Relaxed surfaces of Ca3Pd2Ga2 (Pbcm)

Miller indices refer to the conventional cell with roughly a = 5.8 Å, b = 7.9 Å, c = 13.8 Å. A slab's termination, or an adsorbate's site, needn't be the most stable one. Unless it was free, the lattice is the bulk crystal's, which may come from another functional.

A (100) slab with CO2H added as an adsorbate (1 C, 24 Ca, 16 Ga, 1 H, 2 O and 16 Pd atoms), relaxed in r2SCAN with the first 28 atoms held:
60
Lattice="7.9016 0 0 0 13.8439 0 0 0 24.9464" pbc="T T F"
Ca 3.206 1.3 6.363
Ga 0.948 3.461 6.357
Ca 3.206 5.622 6.363
Ca 0.744 8.222 6.363
Ga 3.003 10.383 6.357
Ca 0.744 12.544 6.363
Pd 0.318 1.29 7.502
Pd 0.318 5.632 7.502
Pd 3.633 8.212 7.502
Pd 3.633 12.554 7.502
Ga 5.926 0 7.589
Ca 6.038 3.461 7.563
Ga 5.926 6.922 7.589
Ca 5.814 10.383 7.563
Ga 1.975 0 9.092
Pd 4.251 1.295 9.059
Pd 4.251 5.626 9.059
Ga 1.975 6.922 9.092
Pd 7.602 8.217 9.059
Pd 7.602 12.548 9.059
Ca 2.02 3.461 9.163
Ca 1.931 10.383 9.163
Ca 7.122 1.363 10.395
Ga 4.784 3.461 10.352
Ca 7.122 5.559 10.395
Ca 4.731 8.285 10.395
Ga 7.069 10.383 10.352
Ca 4.731 12.481 10.395
Ca 3.161 1.368 12.035
Ca 3.165 5.549 12.04
Ga 0.817 3.46 12.104
Ca 0.803 8.302 12.066
Ca 0.807 12.45 12.066
Ga 3.096 10.381 12.177
Ca 5.957 3.461 13.288
Ca 5.885 10.369 13.273
Ga 5.915 0.01 13.369
Pd 0.29 1.287 13.374
Pd 0.278 5.63 13.36
Ga 5.923 6.946 13.39
Pd 3.662 8.188 13.373
Pd 3.668 12.576 13.361
Ga 1.98 0.019 14.817
Ga 1.98 6.884 14.828
Pd 4.254 1.316 14.927
Ca 2.097 3.455 14.878
Pd 4.256 5.588 14.919
Pd 7.583 12.56 14.903
Pd 7.638 8.185 14.982
Ca 2.062 10.384 15.178
Ca 7.177 1.292 16.07
Ga 4.918 3.447 16.101
Ca 7.169 5.612 16.076
Ga 6.979 10.406 16.064
Ca 4.641 8.16 16.151
Ca 4.643 12.602 16.157
O 3.948 10.407 16.458
C 5.175 10.384 17.069
O 5.047 9.435 18.157
H 5.898 9.424 18.611

A (100) slab with CO2H added as an adsorbate (1 C, 24 Ca, 16 Ga, 1 H, 2 O and 16 Pd atoms), relaxed in r2SCAN with the first 28 atoms held:
60
Lattice="7.9016 0 0 0 13.8439 0 0 0 24.9464" pbc="T T F"
Ca 3.206 1.3 6.363
Ga 0.948 3.461 6.357
Ca 3.206 5.622 6.363
Ca 0.744 8.222 6.363
Ga 3.003 10.383 6.357
Ca 0.744 12.544 6.363
Pd 0.318 1.29 7.502
Pd 0.318 5.632 7.502
Pd 3.633 8.212 7.502
Pd 3.633 12.554 7.502
Ga 5.926 0 7.589
Ca 6.038 3.461 7.563
Ga 5.926 6.922 7.589
Ca 5.814 10.383 7.563
Ga 1.975 0 9.092
Pd 4.251 1.295 9.059
Pd 4.251 5.626 9.059
Ga 1.975 6.922 9.092
Pd 7.602 8.217 9.059
Pd 7.602 12.548 9.059
Ca 2.02 3.461 9.163
Ca 1.931 10.383 9.163
Ca 7.122 1.363 10.395
Ga 4.784 3.461 10.352
Ca 7.122 5.559 10.395
Ca 4.731 8.285 10.395
Ga 7.069 10.383 10.352
Ca 4.731 12.481 10.395
Ca 3.148 1.381 12.073
Ca 3.145 5.539 12.074
Ca 0.792 8.292 12.052
Ga 3.137 10.386 12.105
Ca 0.79 12.475 12.053
Ga 0.814 3.46 12.154
Ca 5.932 3.461 13.263
Ca 5.906 10.382 13.298
Ga 5.945 0.001 13.391
Pd 0.278 1.285 13.388
Pd 0.274 5.639 13.381
Ga 5.941 6.926 13.385
Pd 3.672 8.228 13.374
Pd 3.679 12.543 13.37
Ga 2.008 0.003 14.819
Ga 2 6.915 14.819
Pd 4.28 1.295 14.933
Pd 4.27 5.626 14.915
Ca 1.896 10.382 14.893
Ca 2.02 3.457 15.012
Pd 7.62 8.206 14.957
Pd 7.623 12.56 14.961
Ga 4.875 3.47 16.03
Ca 4.735 8.199 16.071
Ga 6.984 10.382 16.091
Ca 4.74 12.564 16.074
Ca 7.268 1.357 16.191
Ca 7.256 5.556 16.198
O 0.546 3.387 16.746
C 7.601 3.66 17.681
O 7.42 2.501 18.435
H 6.715 2.69 19.066

A (100) slab with CO2H added as an adsorbate (1 C, 24 Ca, 16 Ga, 1 H, 2 O and 16 Pd atoms), relaxed in r2SCAN with the first 28 atoms held:
60
Lattice="7.9016 0 0 0 13.8439 0 0 0 24.9464" pbc="T T F"
Ca 3.206 1.3 6.363
Ga 0.948 3.461 6.357
Ca 3.206 5.622 6.363
Ca 0.744 8.222 6.363
Ga 3.003 10.383 6.357
Ca 0.744 12.544 6.363
Pd 0.318 1.29 7.502
Pd 0.318 5.632 7.502
Pd 3.633 8.212 7.502
Pd 3.633 12.554 7.502
Ga 5.926 0 7.589
Ca 6.038 3.461 7.563
Ga 5.926 6.922 7.589
Ca 5.814 10.383 7.563
Ga 1.975 0 9.092
Pd 4.251 1.295 9.059
Pd 4.251 5.626 9.059
Ga 1.975 6.922 9.092
Pd 7.602 8.217 9.059
Pd 7.602 12.548 9.059
Ca 2.02 3.461 9.163
Ca 1.931 10.383 9.163
Ca 7.122 1.363 10.395
Ga 4.784 3.461 10.352
Ca 7.122 5.559 10.395
Ca 4.731 8.285 10.395
Ga 7.069 10.383 10.352
Ca 4.731 12.481 10.395
Ca 0.792 8.291 12.046
Ca 0.789 12.478 12.049
Ca 3.152 1.387 12.081
Ca 3.155 5.535 12.079
Ga 3.134 10.383 12.101
Ga 0.818 3.459 12.153
Ca 5.95 3.458 13.282
Ca 5.906 10.381 13.294
Ga 5.939 0 13.376
Pd 0.28 1.292 13.41
Pd 0.284 5.641 13.375
Ga 5.938 6.923 13.372
Pd 3.674 8.227 13.371
Pd 3.673 12.537 13.37
Ga 1.999 6.927 14.813
Ga 1.996 13.836 14.813
Pd 4.27 1.293 14.919
Pd 4.274 5.627 14.922
Pd 7.611 8.206 14.946
Ca 1.889 10.378 14.886
Pd 7.607 12.552 14.946
Ca 2.005 3.471 15.032
Ga 4.89 3.46 16.03
Ca 4.734 8.194 16.072
Ga 6.978 10.378 16.088
Ca 4.722 12.556 16.067
Ca 7.251 1.328 16.212
Ca 7.278 5.559 16.161
C 0.584 3.515 17.329
O 0.523 2.407 17.886
O 0.335 4.604 18.184
H 0.104 4.255 19.064

A (100) slab (24 Ca, 16 Ga and 16 Pd atoms), relaxed in r2SCAN with the first 28 atoms held:
56
Lattice="7.9016 0 0 0 13.8439 0 0 0 24.9464" pbc="T T F"
Ca 3.206 1.3 6.363
Ga 0.948 3.461 6.357
Ca 3.206 5.622 6.363
Ca 0.744 8.222 6.363
Ga 3.003 10.383 6.357
Ca 0.744 12.544 6.363
Pd 0.318 1.29 7.502
Pd 0.318 5.632 7.502
Pd 3.633 8.212 7.502
Pd 3.633 12.554 7.502
Ga 5.926 0 7.589
Ca 6.038 3.461 7.563
Ga 5.926 6.922 7.589
Ca 5.814 10.383 7.563
Ga 1.975 0 9.092
Pd 4.251 1.295 9.059
Pd 4.251 5.626 9.059
Ga 1.975 6.922 9.092
Pd 7.602 8.217 9.059
Pd 7.602 12.548 9.059
Ca 2.02 3.461 9.163
Ca 1.931 10.383 9.163
Ca 7.122 1.363 10.395
Ga 4.784 3.461 10.352
Ca 7.122 5.559 10.395
Ca 4.731 8.285 10.395
Ga 7.069 10.383 10.352
Ca 4.731 12.481 10.395
Ca 3.166 1.362 12.056
Ga 0.828 3.461 12.111
Ca 3.166 5.56 12.056
Ca 0.784 8.289 12.056
Ga 3.127 10.383 12.116
Ca 0.784 12.477 12.055
Ca 5.963 3.461 13.292
Ca 5.89 10.383 13.291
Ga 5.924 0.004 13.363
Pd 0.295 1.295 13.388
Pd 0.296 5.626 13.387
Ga 5.925 6.919 13.363
Pd 3.657 8.218 13.39
Pd 3.656 12.548 13.39
Ca 2.096 3.461 14.886
Ga 1.976 6.923 14.856
Pd 7.583 8.215 14.947
Ca 1.869 10.384 14.899
Pd 7.582 12.549 14.945
Ga 1.976 13.842 14.857
Pd 4.268 1.298 14.951
Pd 4.268 5.624 14.951
Ca 7.169 1.304 16.088
Ga 4.907 3.461 16.103
Ca 7.17 5.616 16.087
Ca 4.694 8.214 16.086
Ga 6.948 10.382 16.093
Ca 4.696 12.549 16.086

A (100) slab with CO2H added as an adsorbate (1 C, 24 Ca, 16 Ga, 1 H, 2 O and 16 Pd atoms), relaxed in r2SCAN with the first 28 atoms held:
60
Lattice="7.9016 0 0 0 13.8439 0 0 0 24.9464" pbc="T T F"
Ca 3.206 1.3 6.363
Ga 0.948 3.461 6.357
Ca 3.206 5.622 6.363
Ca 0.744 8.222 6.363
Ga 3.003 10.383 6.357
Ca 0.744 12.544 6.363
Pd 0.318 1.29 7.502
Pd 0.318 5.632 7.502
Pd 3.633 8.212 7.502
Pd 3.633 12.554 7.502
Ga 5.926 0 7.589
Ca 6.038 3.461 7.563
Ga 5.926 6.922 7.589
Ca 5.814 10.383 7.563
Ga 1.975 0 9.092
Pd 4.251 1.295 9.059
Pd 4.251 5.626 9.059
Ga 1.975 6.922 9.092
Pd 7.602 8.217 9.059
Pd 7.602 12.548 9.059
Ca 2.02 3.461 9.163
Ca 1.931 10.383 9.163
Ca 7.122 1.363 10.395
Ga 4.784 3.461 10.352
Ca 7.122 5.559 10.395
Ca 4.731 8.285 10.395
Ga 7.069 10.383 10.352
Ca 4.731 12.481 10.395
Ca 3.164 1.37 12.061
Ga 0.815 3.459 12.109
Ca 3.159 5.548 12.056
Ca 0.792 8.298 12.069
Ga 3.144 10.389 12.135
Ca 0.803 12.47 12.069
Ca 5.946 3.465 13.301
Ca 5.925 10.399 13.267
Pd 0.277 1.303 13.384
Pd 0.267 5.616 13.38
Ga 5.9 6.919 13.37
Pd 3.66 8.217 13.379
Pd 3.671 12.553 13.403
Ga 5.911 13.841 13.387
Ga 1.938 6.925 14.817
Ga 1.948 13.836 14.826
Ca 2.042 3.469 14.902
Pd 7.56 8.228 14.911
Ca 1.897 10.369 14.942
Pd 7.578 12.545 14.93
Pd 4.235 1.273 14.956
Pd 4.227 5.662 14.97
Ca 7.1 1.273 16.08
Ga 4.858 3.467 16.079
Ca 7.081 5.672 16.083
Ca 4.568 8.379 16.107
Ga 6.997 10.385 16.054
Ca 4.583 12.445 16.237
O 3.259 10.237 16.866
C 3.087 10.803 18.022
O 3.582 11.89 18.317
H 2.468 10.255 18.749
